Relaxed point defects in HfSiO4 (I41/amd)

Each is one defect in a periodic cell, named by the atoms that it adds and removes. Nearby atoms may have rearranged, and its site needn't be the most stable one. Unless it was free, the lattice is the bulk crystal's, which may come from another functional.

One interstitial Au atom (AuHf16O64Si16, charge +3), loosely relaxed in r2SCAN:
97
Lattice="6.582 -6.582 5.9715 6.582 6.582 5.9715 -6.582 -6.582 5.9715" pbc="T T T"
Au 1.663 0.219 1.601
O 1.216 -1.878 2.676
O -1.225 -1.737 2.651
Si -0.013 -1.712 3.747
Hf 3.416 1.705 3.8
O 3.27 -0.44 4.085
O 3.359 -2.882 4.189
O 0.012 -0.41 4.731
O -0.01 -2.875 4.867
Hf 0.048 -4.95 5.213
Si 3.288 -1.62 5.234
O 4.513 -4.961 5.645
O -4.446 -4.821 5.639
O -1.991 -4.82 5.556
O 2.062 1.634 5.564
O 4.496 1.651 5.642
O 2.091 -4.938 5.654
O 2.066 -1.635 6.3
O 4.507 -1.587 6.304
Si -3.139 -4.743 6.633
Si 3.298 -4.925 6.74
Hf -0.001 -1.672 6.741
Hf 6.581 -1.619 6.711
Si 3.246 1.648 6.701
Hf 6.408 4.736 6.701
O -0.017 -6.159 7.131
O 6.464 -3.709 7.055
O 6.596 0.398 7.131
O 6.576 2.787 7.103
O 0.013 -3.722 7.162
O 6.286 -6.178 7.27
O -2.981 -6.115 7.702
O 3.329 -6.136 7.825
O -3.201 -3.696 7.84
O 3.306 -3.706 7.817
O 3.251 0.441 7.785
O 3.245 2.871 7.771
Hf 3.27 -8.212 8.235
Si 0.019 -4.948 8.212
Si 6.332 -4.772 8.218
Hf 3.279 -1.626 8.208
Si 6.591 1.595 8.218
Hf -3.148 -8.43 8.307
O -1.173 -8.253 8.635
O 1.232 -8.204 8.617
O 5.349 -1.691 8.642
O 7.787 -1.682 8.615
O 1.214 -1.616 8.648
O -1.221 -1.623 8.659
O 7.817 -4.975 8.994
O -1.189 -4.951 9.316
O 1.215 -4.954 9.307
O 5.367 1.632 9.26
O 7.802 1.626 9.3
O 5.317 -4.792 9.412
Hf 3.313 1.686 9.647
Si 0.045 -8.221 9.708
Hf 3.231 -4.919 9.749
Si 6.579 -1.676 9.707
Si 0.002 -1.62 9.729
Hf 9.855 1.603 9.739
O 3.285 -9.419 10.102
O 3.298 -6.987 10.13
O 9.844 -2.865 10.134
O 3.334 -0.375 10.144
O 9.853 -0.438 10.129
O 3.188 -2.833 10.182
O 0.02 -9.44 10.765
O 0.009 -7.013 10.784
O -0.013 -2.871 10.794
O 6.642 -2.914 10.771
O 6.559 -0.462 10.791
O 0.001 -0.431 10.861
Hf -0.045 -11.465 11.098
Si 3.296 -8.212 11.2
Hf 0.014 -4.977 11.2
Si 3.32 -1.591 11.2
Si 9.82 -1.645 11.201
Hf 6.519 -4.964 11.295
O 2.056 -4.946 11.633
O 4.487 -4.956 11.661
O 2.078 -8.243 12.28
O 4.513 -8.221 12.283
O 4.49 -1.727 12.31
O 11.037 -1.676 12.278
O 8.633 -1.623 12.29
O 2.048 -1.454 12.329
Si 3.266 -4.983 12.711
Hf 6.601 -1.649 12.681
O 6.575 -6.161 13.1
O 6.583 -3.731 13.115
O 3.266 -6.173 13.799
O 3.27 -3.77 13.796
Hf 3.29 -8.2 14.187
Si 6.581 -4.951 14.186
O 7.785 -4.954 15.275
O 5.356 -4.942 15.262

One interstitial Au atom (AuHf16O64Si16, charge +1), loosely relaxed in r2SCAN:
97
Lattice="6.582 -6.582 5.9715 6.582 6.582 5.9715 -6.582 -6.582 5.9715" pbc="T T T"
Au 1.627 0.205 1.506
O -1.214 -1.704 2.632
O 1.213 -1.9 2.667
Si -0.012 -1.704 3.732
Hf 3.305 1.674 3.775
O 3.243 -0.449 4.08
O 3.335 -2.886 4.156
O 0.012 -0.427 4.74
O -0.027 -2.877 4.846
Hf 0.027 -4.944 5.21
Si 3.279 -1.638 5.209
O 2.076 -4.954 5.627
O 4.492 -4.938 5.611
O -2.013 -4.844 5.57
O -4.434 -4.75 5.559
O 2.066 1.618 5.635
O 4.486 1.608 5.626
O 2.063 -1.647 6.288
O 4.5 -1.613 6.282
Si -3.189 -4.805 6.648
Si 3.287 -4.943 6.71
Hf -0.007 -1.655 6.714
Hf 6.576 -1.639 6.704
Si 3.274 1.621 6.719
Hf 6.484 4.762 6.684
O -0.017 -6.157 7.126
O -0.005 -3.719 7.148
O 6.535 -3.696 7.094
O 6.596 0.392 7.121
O 6.521 2.783 7.09
O 6.216 -6.106 7.204
O -2.953 -6.12 7.709
O 3.287 -6.157 7.792
O -3.266 -3.705 7.824
O 3.276 -3.72 7.771
O 3.283 0.415 7.806
O 3.282 2.849 7.782
Hf -3.208 -8.405 8.232
Hf 3.28 -8.23 8.216
Si -0.017 -4.943 8.207
Hf 3.282 -1.657 8.204
Si 6.581 1.596 8.204
Si 6.455 -4.791 8.271
O -1.198 -8.262 8.619
O 1.223 -8.229 8.614
O 5.355 -1.653 8.617
O 7.789 -1.665 8.63
O -1.226 -1.615 8.635
O 1.211 -1.646 8.632
O 1.194 -4.952 9.29
O -1.223 -4.938 9.306
O 5.369 1.614 9.267
O 7.803 1.642 9.271
O 5.282 -4.842 9.351
O 7.701 -4.728 9.362
Si 0.019 -8.241 9.692
Hf 3.244 -4.945 9.709
Si -0.005 -1.638 9.709
Si 6.566 -1.647 9.705
Hf 9.866 1.608 9.711
Hf 3.3 1.654 9.675
O 3.312 -9.423 10.075
O 3.284 -7.006 10.115
O 3.298 -2.877 10.074
O 9.866 -2.873 10.127
O 9.86 -0.444 10.122
O 3.266 -0.431 10.175
O -0.007 -9.456 10.761
O -0.002 -7.027 10.767
O -0.06 -2.887 10.761
O 6.542 -2.837 10.817
O 0.027 -0.451 10.84
O 6.571 -0.423 10.775
Hf -0.036 -11.49 11.145
Si 3.289 -8.231 11.185
Hf -0.01 -4.976 11.178
Hf 6.551 -4.925 11.215
Si 3.287 -1.704 11.188
Si 9.839 -1.658 11.196
O 4.485 -4.971 11.624
O 2.051 -4.941 11.619
O 2.068 -8.251 12.261
O 4.502 -8.236 12.272
O 2.063 -1.892 12.254
O 4.491 -1.707 12.285
O 11.054 -1.681 12.271
O 8.634 -1.647 12.274
Si 3.273 -4.989 12.687
Hf 6.576 -1.649 12.676
O 6.573 -6.166 13.083
O 6.574 -3.733 13.108
O 3.257 -6.194 13.769
O 3.333 -3.801 13.799
Hf 3.279 -8.222 14.182
Si 6.58 -4.961 14.172
O 5.368 -4.976 15.264
O 7.789 -4.966 15.255

One interstitial Au atom (AuHf16O64Si16, charge -1), loosely relaxed in r2SCAN:
97
Lattice="6.582 -6.582 5.9715 6.582 6.582 5.9715 -6.582 -6.582 5.9715" pbc="T T T"
Au 1.485 0.113 2.232
O -1.181 -1.647 2.641
O 1.264 -2.204 2.77
Si 0.042 -1.693 3.732
Hf 3.293 1.663 3.743
O 3.39 -2.868 4.144
O 3.428 -0.436 4.163
O 0.041 -0.441 4.804
O -0.092 -2.855 4.878
Hf -0.025 -4.911 5.222
Si 3.342 -1.656 5.225
O 4.407 -4.837 5.543
O -4.502 -4.98 5.647
O -2.083 -4.851 5.571
O 2.027 -4.929 5.637
O 2.074 1.603 5.63
O 4.497 1.643 5.643
O 2.097 -1.666 6.275
O 4.528 -1.65 6.333
Si -3.247 -4.969 6.71
Si 3.262 -4.933 6.695
Hf 0.004 -1.636 6.7
Hf 6.597 -1.62 6.72
Si 3.28 1.629 6.72
Hf 6.564 4.931 6.706
O 6.017 -5.975 6.974
O -0.002 -6.138 7.14
O 6.552 -3.646 7.098
O 6.584 0.437 7.13
O 6.516 2.846 7.077
O -0.018 -3.706 7.155
O -2.777 -6.186 7.696
O 3.256 -6.159 7.769
O -3.302 -3.753 7.805
O 3.28 -3.728 7.784
O 3.289 0.417 7.805
O 3.269 2.855 7.787
Hf -3.194 -8.333 8.209
Hf 3.316 -8.231 8.208
Si -0.02 -4.925 8.221
Si 6.482 -4.838 8.206
Hf 3.304 -1.66 8.209
Si 6.57 1.665 8.197
O -1.155 -8.274 8.611
O 1.258 -8.202 8.623
O -1.21 -1.623 8.632
O 1.228 -1.643 8.613
O 5.371 -1.632 8.634
O 7.805 -1.613 8.651
O -1.203 -4.872 9.339
O 1.209 -4.94 9.287
O 5.299 -4.895 9.324
O 7.782 1.639 9.279
O 5.35 1.663 9.263
O 7.64 -4.404 9.44
Si 0.046 -8.223 9.701
Hf 3.269 -4.952 9.699
Si 0.016 -1.634 9.699
Si 6.577 -1.617 9.723
Hf 3.28 1.639 9.717
Hf 9.85 1.643 9.693
O 3.289 -9.44 10.102
O 3.307 -7.019 10.116
O 3.301 -2.884 10.082
O 9.906 -2.856 10.114
O 3.305 -0.452 10.143
O 9.88 -0.428 10.127
O 0.028 -9.431 10.773
O 0.008 -7.002 10.772
O 0.003 -2.854 10.77
O 0.043 -0.43 10.792
O 6.573 -0.384 10.784
O 6.489 -2.769 10.868
Hf -0.068 -11.498 11.198
Si 3.301 -8.238 11.195
Hf -0.012 -4.923 11.196
Hf 6.562 -4.875 11.193
Si 3.301 -1.699 11.192
Si 9.875 -1.648 11.195
O 4.496 -4.97 11.616
O 2.066 -4.946 11.616
O 2.08 -8.239 12.27
O 4.502 -8.229 12.29
O 2.086 -1.801 12.254
O 4.514 -1.732 12.274
O 8.655 -1.653 12.262
O 11.082 -1.677 12.276
Si 3.287 -4.985 12.687
Hf 6.584 -1.625 12.693
O 6.589 -6.159 13.103
O 6.604 -3.722 13.108
O 3.264 -6.196 13.765
O 3.346 -3.785 13.777
Hf 3.293 -8.249 14.181
Si 6.59 -4.945 14.18
O 5.368 -4.962 15.253
O 7.804 -4.942 15.257

One interstitial Au atom (AuHf16O64Si16, charge -3), loosely relaxed in r2SCAN:
97
Lattice="6.582 -6.582 5.9715 6.582 6.582 5.9715 -6.582 -6.582 5.9715" pbc="T T T"
O 1.222 -1.912 2.679
O -1.202 -1.644 2.651
Si 0.016 -1.702 3.739
Hf 3.276 1.698 3.683
O 3.248 -2.787 4.081
O 3.305 -0.39 4.097
O 0.042 -0.459 4.782
O -0.007 -2.888 4.854
Si 3.287 -1.609 5.194
Hf 0.135 -4.964 5.287
O 4.503 -4.506 5.364
O -1.992 -4.931 5.529
O -4.362 -4.662 5.522
O 2.068 1.622 5.647
O 2.247 -5.012 5.655
O 4.507 1.585 5.725
O 2.079 -1.667 6.292
O 4.504 -1.613 6.275
Si 3.636 -5.029 6.712
Hf -0.004 -1.689 6.728
Hf 6.587 -1.649 6.71
Si 3.263 1.61 6.742
Hf 6.526 4.877 6.73
Si -3.101 -4.978 6.756
O 5.312 -5.739 7.025
O 0.187 -6.188 7.092
O -0.105 -3.765 7.145
O 6.641 0.403 7.147
O 6.572 2.829 7.126
O 6.571 -3.655 7.152
Au -4.937 -6.271 7.461
O 3.105 -6.188 7.834
O 3.397 -3.766 7.783
O -3.279 -3.655 7.778
O 3.25 0.385 7.814
O 3.261 2.846 7.804
O -2.019 -5.738 7.903
Hf -3.237 -8.288 8.2
Hf 3.283 -8.215 8.222
Si -0.343 -5.029 8.215
Si 6.394 -4.98 8.172
Hf 3.294 -1.689 8.199
Si 6.601 1.62 8.218
O -1.178 -8.282 8.615
O 1.239 -8.255 8.636
O 1.212 -1.667 8.636
O 5.358 -1.626 8.618
O 7.798 -1.632 8.64
O -1.213 -1.613 8.653
O 5.371 1.622 9.244
O 1.045 -5.011 9.271
O 7.812 1.654 9.31
O 5.284 -4.932 9.399
O 7.653 -4.665 9.406
Hf 3.157 -4.965 9.641
O -1.212 -4.506 9.561
Si 0.025 -8.223 9.701
Si 0.004 -1.609 9.734
Si 6.57 -1.643 9.701
Hf 3.318 1.663 9.73
Hf 9.898 1.69 9.704
O 3.372 -9.391 10.072
O 3.275 -6.997 10.14
O 3.298 -2.888 10.074
O 9.818 -2.833 10.114
O 3.249 -0.458 10.147
O 9.922 -0.413 10.142
O 0.053 -9.416 10.784
O -0.049 -6.995 10.757
O 0.043 -2.786 10.847
O 6.502 -2.809 10.827
O -0.015 -0.39 10.831
O 6.597 -0.416 10.761
Hf 0.014 -11.466 11.245
Si 3.303 -8.225 11.198
Hf -0.024 -4.893 11.193
Hf 6.554 -4.921 11.169
Si 3.275 -1.701 11.189
Si 9.847 -1.641 11.198
O 2.062 -4.926 11.59
O 4.502 -4.959 11.655
O 2.069 -1.911 12.249
O 2.074 -8.215 12.259
O 4.515 -8.209 12.281
O 8.634 -1.673 12.264
O 11.049 -1.701 12.285
O 4.492 -1.645 12.277
Si 3.272 -4.962 12.681
Hf 6.59 -1.634 12.68
O 6.622 -6.196 13.085
O 6.612 -3.736 13.095
O 3.232 -6.18 13.753
O 3.3 -3.753 13.773
Hf 3.287 -8.229 14.186
Si 6.609 -4.971 14.157
O 5.365 -4.996 15.174
O 7.804 -4.96 15.253

One interstitial Au atom (AuHf16O64Si16, charge -2, atomic moments summing to 0.7 μB), loosely relaxed in r2SCAN:
97
Lattice="6.582 -6.582 5.9715 6.582 6.582 5.9715 -6.582 -6.582 5.9715" pbc="T T T"
Au 1.92 0.243 1.876
O -1.222 -1.656 2.644
O 1.209 -1.843 2.679
Si -0.017 -1.67 3.735
Hf 3.348 1.688 3.735
O 3.405 -0.437 4.145
O 3.331 -2.875 4.156
O -0.048 -2.863 4.837
O 0.022 -0.426 4.777
Hf -0.011 -4.942 5.23
Si 3.308 -1.643 5.224
O -2.086 -4.914 5.531
O 2.058 -4.906 5.606
O 4.452 -4.872 5.581
O -4.45 -4.812 5.568
O 2.056 1.592 5.674
O 4.494 1.589 5.72
O 2.066 -1.66 6.274
O 4.496 -1.667 6.332
Si 3.266 -4.94 6.691
Hf -0.019 -1.683 6.716
Hf 6.574 -1.668 6.725
Hf 6.535 4.898 6.683
Si -3.17 -4.974 6.783
Si 3.257 1.605 6.753
O 6.153 -6.13 6.997
O 0.173 -6.175 7.07
O -0.144 -3.759 7.127
O 6.543 -3.72 7.117
O 6.536 2.835 7.118
O 6.597 0.395 7.153
O 3.261 -6.175 7.749
O 3.241 -3.737 7.783
O -3.31 -3.636 7.767
O 3.25 0.391 7.836
O 3.262 2.844 7.808
O -2.019 -5.684 7.891
Hf -3.142 -8.388 8.231
Hf 3.295 -8.247 8.207
Si -0.333 -5.022 8.2
Si 6.575 -4.943 8.238
Hf 3.278 -1.664 8.217
Si 6.565 1.626 8.205
O -1.13 -8.274 8.61
O 1.199 -1.704 8.6
O 5.343 -1.661 8.63
O 7.774 -1.653 8.638
O -1.234 -1.635 8.646
O 1.265 -8.244 8.651
O 1.076 -5.031 9.244
O 5.298 -4.956 9.285
O 5.349 1.629 9.264
O 7.788 1.664 9.275
O 7.648 -4.472 9.506
Hf 3.195 -4.963 9.648
O -1.178 -4.529 9.574
Si 0.052 -8.233 9.719
Si 0.002 -1.651 9.698
Si 6.552 -1.647 9.711
Hf 3.267 1.645 9.738
Hf 9.857 1.628 9.709
O 3.321 -9.418 10.092
O 3.282 -7.009 10.103
O 3.298 -2.896 10.088
O 9.844 -2.844 10.12
O 3.245 -0.474 10.149
O 9.854 -0.42 10.145
O 6.577 -0.401 10.747
O 0.003 -9.444 10.789
O -0.039 -7.015 10.78
O 0.036 -2.806 10.836
O 0.044 -0.418 10.754
O 6.448 -2.778 10.872
Hf -0.005 -11.512 11.208
Si 3.285 -8.223 11.188
Hf -0.013 -4.918 11.2
Hf 6.555 -4.893 11.195
Si 3.257 -1.708 11.205
Si 9.848 -1.651 11.198
O 2.06 -4.959 11.583
O 4.482 -4.963 11.608
O 2.056 -8.213 12.25
O 2.025 -1.888 12.231
O 4.496 -8.201 12.27
O 4.477 -1.66 12.296
O 8.642 -1.674 12.274
O 11.066 -1.704 12.262
Si 3.271 -4.996 12.665
Hf 6.591 -1.615 12.681
O 6.558 -6.192 13.119
O 6.573 -3.734 13.11
O 3.251 -6.195 13.757
O 3.286 -3.804 13.773
Hf 3.27 -8.246 14.187
Si 6.568 -4.962 14.176
O 7.781 -4.945 15.25
O 5.35 -4.95 15.256

One interstitial Au atom (AuHf16O64Si16, atomic moments summing to 0.8 μB), loosely relaxed in r2SCAN:
97
Lattice="6.582 -6.582 5.9715 6.582 6.582 5.9715 -6.582 -6.582 5.9715" pbc="T T T"
Au 1.494 0.111 2.226
O -1.187 -1.657 2.636
O 1.261 -2.092 2.761
Si 0.004 -1.704 3.748
Hf 3.331 1.684 3.764
O 3.387 -2.873 4.148
O 3.392 -0.433 4.148
O 0.033 -0.435 4.786
O -0.086 -2.868 4.875
Hf -0.012 -4.926 5.223
Si 3.33 -1.651 5.223
O -2.071 -4.858 5.576
O 2.041 -4.933 5.636
O 4.439 -4.879 5.572
O 2.079 1.617 5.622
O 4.5 1.648 5.645
O -4.506 -4.971 5.663
O 2.088 -1.663 6.274
O 4.523 -1.636 6.324
Si -3.238 -4.937 6.698
Si 3.268 -4.934 6.702
Hf 0.005 -1.641 6.714
Hf 6.592 -1.61 6.714
Si 3.278 1.633 6.723
Hf 6.541 4.891 6.681
O 6.11 -6.004 7.025
O -0.018 -6.144 7.138
O 6.527 -3.64 7.087
O 6.589 0.437 7.128
O 6.531 2.845 7.087
O -0.009 -3.71 7.152
O -2.876 -6.187 7.701
O 3.269 -6.156 7.778
O -3.288 -3.747 7.81
O 3.281 -3.724 7.785
O 3.285 0.419 7.803
O 3.273 2.859 7.79
Hf -3.165 -8.357 8.21
Hf 3.305 -8.228 8.21
Si -0.012 -4.929 8.217
Si 6.445 -4.797 8.208
Hf 3.3 -1.656 8.209
Si 6.574 1.657 8.202
O -1.154 -8.268 8.61
O 1.254 -8.202 8.62
O -1.215 -1.626 8.629
O 1.226 -1.64 8.614
O 5.367 -1.635 8.634
O 7.802 -1.625 8.641
O -1.202 -4.889 9.329
O 1.207 -4.945 9.29
O 5.291 -4.874 9.334
O 5.354 1.653 9.267
O 7.789 1.661 9.28
O 7.664 -4.489 9.389
Si 0.048 -8.222 9.701
Hf 3.258 -4.947 9.705
Si 0.012 -1.633 9.694
Si 6.579 -1.623 9.715
Hf 3.286 1.638 9.704
Hf 9.857 1.633 9.704
O 3.289 -9.443 10.105
O 3.306 -7.017 10.116
O 3.286 -2.878 10.092
O 9.9 -2.853 10.117
O 3.304 -0.443 10.144
O 9.875 -0.428 10.123
O 0.03 -9.434 10.768
O 0.007 -7.002 10.772
O -0.004 -2.857 10.769
O 6.528 -2.798 10.842
O 0.028 -0.435 10.798
O 6.577 -0.398 10.783
Hf -0.051 -11.495 11.18
Si 3.299 -8.236 11.195
Hf -0.002 -4.934 11.196
Hf 6.558 -4.889 11.209
Si 3.296 -1.687 11.195
Si 9.868 -1.642 11.195
O 4.498 -4.97 11.621
O 2.065 -4.944 11.617
O 2.079 -8.24 12.271
O 4.505 -8.227 12.286
O 2.081 -1.762 12.269
O 4.518 -1.732 12.271
O 11.079 -1.673 12.272
O 8.655 -1.648 12.267
Si 3.286 -4.986 12.688
Hf 6.594 -1.632 12.683
O 6.59 -6.155 13.095
O 6.601 -3.723 13.107
O 3.264 -6.191 13.769
O 3.337 -3.785 13.779
Hf 3.29 -8.24 14.179
Si 6.592 -4.947 14.18
O 5.369 -4.958 15.254
O 7.8 -4.944 15.265

One interstitial Au atom (AuHf16O64Si16, charge +2, atomic moments summing to 0.9 μB), loosely relaxed in r2SCAN:
97
Lattice="6.582 -6.582 5.9715 6.582 6.582 5.9715 -6.582 -6.582 5.9715" pbc="T T T"
Au 1.635 0.229 1.494
O -1.226 -1.725 2.637
O 1.212 -1.789 2.655
Si -0.027 -1.688 3.736
Hf 3.342 1.683 3.79
O 3.255 -0.445 4.073
O 3.326 -2.884 4.152
O 0.001 -2.877 4.828
O -0.014 -0.421 4.753
Hf 0.042 -4.947 5.2
Si 3.277 -1.634 5.207
O -2 -4.823 5.547
O 2.077 -4.954 5.627
O 4.49 -4.947 5.616
O 2.066 1.622 5.61
O 4.492 1.622 5.632
O -4.449 -4.849 5.661
O 2.062 -1.641 6.285
O 4.498 -1.613 6.28
Si 3.282 -4.947 6.716
Si -3.124 -4.784 6.657
Hf -0.008 -1.66 6.72
Hf 6.574 -1.63 6.704
Si 3.266 1.626 6.712
Hf 6.449 4.755 6.677
O -0.021 -6.159 7.121
O -0.005 -3.722 7.142
O 6.507 -3.704 7.083
O 6.596 0.396 7.114
O 6.55 2.793 7.097
O 6.226 -6.124 7.224
O -2.953 -6.127 7.695
O 3.292 -6.159 7.798
O -3.236 -3.706 7.835
O 3.277 -3.723 7.778
O 3.269 0.418 7.797
O 3.268 2.848 7.782
Hf -3.175 -8.411 8.242
Hf 3.269 -8.233 8.22
Si -0.01 -4.946 8.202
Hf 3.28 -1.661 8.198
Si 6.583 1.594 8.2
Si 6.392 -4.78 8.261
O -1.189 -8.264 8.62
O 1.224 -8.225 8.612
O 5.353 -1.664 8.618
O 7.787 -1.67 8.619
O -1.225 -1.613 8.639
O 1.211 -1.64 8.634
O 1.195 -4.954 9.291
O -1.218 -4.946 9.303
O 7.72 -4.845 9.256
O 5.366 1.609 9.254
O 7.801 1.639 9.273
O 5.271 -4.821 9.373
Si 0.027 -8.237 9.695
Hf 3.229 -4.948 9.72
Si 6.57 -1.657 9.7
Si -0.005 -1.633 9.712
Hf 3.31 1.642 9.656
Hf 9.859 1.606 9.711
O 3.273 -9.452 10.101
O 3.286 -7.019 10.116
O 3.27 -2.876 10.091
O 9.851 -2.871 10.126
O 9.854 -0.442 10.121
O 3.288 -0.421 10.164
O 0.004 -9.454 10.762
O 0.001 -7.024 10.768
O -0.053 -2.884 10.767
O 6.583 -2.87 10.79
O 0.017 -0.445 10.846
O 6.568 -0.438 10.775
Hf -0.069 -11.48 11.127
Si 3.285 -8.239 11.191
Hf -0.003 -4.977 11.178
Hf 6.542 -4.941 11.235
Si 3.299 -1.686 11.182
Si 9.828 -1.655 11.194
O 4.488 -4.973 11.636
O 2.053 -4.943 11.617
O 2.068 -8.254 12.271
O 4.502 -8.246 12.272
O 2.061 -1.783 12.265
O 4.499 -1.725 12.281
O 11.044 -1.683 12.27
O 8.632 -1.644 12.277
Si 3.271 -4.989 12.69
Hf 6.586 -1.652 12.672
O 6.586 -6.164 13.092
O 6.586 -3.734 13.108
O 3.257 -6.187 13.776
O 3.304 -3.79 13.792
Hf 3.281 -8.213 14.184
Si 6.588 -4.956 14.178
O 5.363 -4.961 15.258
O 7.788 -4.96 15.279

One interstitial Au atom (AuHf16O64Si16, charge +4, atomic moments summing to 0.9 μB), relaxed in r2SCAN:
97
Lattice="6.582 -6.582 5.9715 6.582 6.582 5.9715 -6.582 -6.582 5.9715" pbc="T T T"
Au 1.663 0.166 1.512
O -1.222 -1.729 2.641
O 1.238 -1.693 2.684
Si -0.047 -1.65 3.762
Hf 3.421 1.702 3.805
O 3.293 -0.439 4.084
O 3.352 -2.878 4.182
O 0.028 -2.862 4.817
O -0.017 -0.384 4.769
Hf 0.05 -4.947 5.204
Si 3.289 -1.616 5.235
O -2.007 -4.806 5.531
O 4.488 -4.968 5.64
O 2.063 1.633 5.555
O 4.502 1.661 5.644
O 2.078 -4.94 5.653
O -4.493 -4.904 5.824
O 2.066 -1.63 6.299
O 4.506 -1.592 6.305
Hf 6.363 4.739 6.648
Si 3.28 -4.932 6.744
Si -3.077 -4.743 6.676
Hf 0.002 -1.66 6.745
Hf 6.578 -1.619 6.726
Si 3.244 1.647 6.693
O -0.025 -6.155 7.125
O 0.005 -3.719 7.144
O 6.424 -3.709 7.064
O 6.598 0.409 7.121
O 6.607 2.812 7.115
O 6.283 -6.184 7.234
O -2.977 -6.144 7.689
O 3.327 -6.145 7.823
O 3.303 -3.713 7.818
O 3.25 0.442 7.782
O 3.246 2.866 7.772
O -3.142 -3.696 7.864
Hf 3.259 -8.214 8.236
Si 0.024 -4.942 8.204
Si 6.338 -4.786 8.217
Hf 3.282 -1.638 8.202
Si 6.597 1.601 8.209
Hf -3.088 -8.424 8.318
O -1.146 -8.262 8.645
O 1.241 -8.2 8.621
O 5.344 -1.678 8.644
O 7.783 -1.682 8.617
O -1.224 -1.615 8.645
O 1.217 -1.623 8.643
O 7.851 -5.029 8.914
O 5.369 1.634 9.243
O -1.184 -4.965 9.31
O 1.221 -4.95 9.299
O 7.801 1.631 9.298
O 5.339 -4.819 9.421
Hf 3.334 1.664 9.616
Si 0.07 -8.224 9.723
Hf 3.24 -4.93 9.744
Si 6.574 -1.672 9.708
Si -0.003 -1.62 9.712
Hf 9.845 1.598 9.739
O 3.248 -9.457 10.127
O 3.303 -7.01 10.129
O 9.823 -2.868 10.132
O 9.844 -0.437 10.124
O 3.205 -2.842 10.171
O 3.332 -0.371 10.153
O 0.037 -9.445 10.778
O 0.02 -7.017 10.792
O -0.039 -2.875 10.777
O 6.637 -2.908 10.777
O 6.557 -0.454 10.789
O -0.017 -0.436 10.849
Hf -0.1 -11.465 11.119
Si 3.292 -8.229 11.206
Hf 0.022 -4.985 11.189
Si 3.332 -1.603 11.189
Si 9.794 -1.646 11.19
Hf 6.51 -4.942 11.326
O 2.059 -4.949 11.625
O 4.483 -4.941 11.67
O 2.081 -8.25 12.295
O 4.519 -8.235 12.275
O 4.492 -1.733 12.313
O 11.011 -1.686 12.268
O 8.622 -1.616 12.293
O 2.031 -1.495 12.292
Si 3.257 -4.975 12.714
Hf 6.606 -1.637 12.678
O 6.587 -6.15 13.126
O 6.598 -3.724 13.136
O 3.269 -6.166 13.8
O 3.245 -3.759 13.8
Hf 3.287 -8.197 14.188
Si 6.599 -4.942 14.213
O 5.355 -4.922 15.269
O 7.791 -4.95 15.325
